Relaxed surfaces of CaMgHf2O6 (R-3)

Miller indices refer to the conventional cell with roughly a = 5.4 Å, c = 29.2 Å. A slab's termination, or an adsorbate's site, needn't be the most stable one. Unless it was free, the lattice is the bulk crystal's, which may come from another functional.

A (0001) slab with F added as an adsorbate (2 Ca, 1 F, 4 Hf, 2 Mg and 12 O atoms, net moment 1 μB), relaxed in r2SCAN with the first 11 atoms held:
21
Lattice="5.4275 0 0 -2.7137 4.7003 0 0 0 24.1318" pbc="T T F"
Mg 0 0 6.798
O 0.895 1.65 7.125
O -1.732 3.1 7.125
O 0.837 4.651 7.125
Hf 2.714 1.567 8.027
Hf 0 3.134 8.372
O 2.056 0.077 9.401
O 4.333 1.742 9.401
O 1.752 2.882 9.401
Ca 0 0 10.415
Ca 2.714 1.567 11.216
O 0.614 1.472 12.221
O -1.725 3.401 12.192
O 1.124 4.497 12.181
Hf 0.053 3.159 13.225
Hf -2.662 4.617 13.592
O 4.462 1.592 14.34
O 1.739 3.103 14.452
O -0.877 4.61 14.471
Mg 2.654 1.53 15.206
F 3.997 1.513 16.489

A (0001) slab with F added as an adsorbate (2 Ca, 1 F, 4 Hf, 2 Mg and 12 O atoms, net moment 1 μB), relaxed in r2SCAN with the first 11 atoms held:
21
Lattice="5.4275 0 0 -2.7137 4.7003 0 0 0 24.1318" pbc="T T F"
Mg 0 0 6.798
O 0.895 1.65 7.125
O -1.732 3.1 7.125
O 0.837 4.651 7.125
Hf 2.714 1.567 8.027
Hf 0 3.134 8.372
O 2.056 0.077 9.401
O 4.333 1.742 9.401
O 1.752 2.882 9.401
Ca 0 0 10.415
Ca 2.714 1.567 11.216
O 0.64 1.459 12.149
O 1.117 4.552 12.188
O -1.831 3.405 12.281
Hf 0.015 3.093 13.078
Hf 2.67 4.698 13.707
O 2.023 0.312 14.216
O -0.823 1.676 14.422
O 1.515 3.195 14.414
Mg 2.843 1.992 15.077
F -1.958 3.851 15.625

A (0001) slab (2 Ca, 4 Hf, 2 Mg and 12 O atoms), relaxed in r2SCAN with the first 11 atoms held:
20
Lattice="5.4275 0 0 -2.7137 4.7003 0 0 0 24.1318" pbc="T T F"
Mg 0 0 6.798
O 0.895 1.65 7.125
O -1.732 3.1 7.125
O 0.837 4.651 7.125
Hf 2.714 1.567 8.027
Hf 0 3.134 8.372
O 2.056 0.077 9.401
O 4.333 1.742 9.401
O 1.752 2.882 9.401
Ca 0 0 10.415
Ca 2.714 1.567 11.216
O 0.661 1.492 12.228
O -1.75 3.386 12.228
O 1.096 4.527 12.227
Hf 0.002 3.136 13.258
Hf 0.002 0.002 13.6
O -0.836 1.619 14.502
O 1.735 3.169 14.502
O -0.892 4.621 14.501
Mg 2.716 1.57 14.827
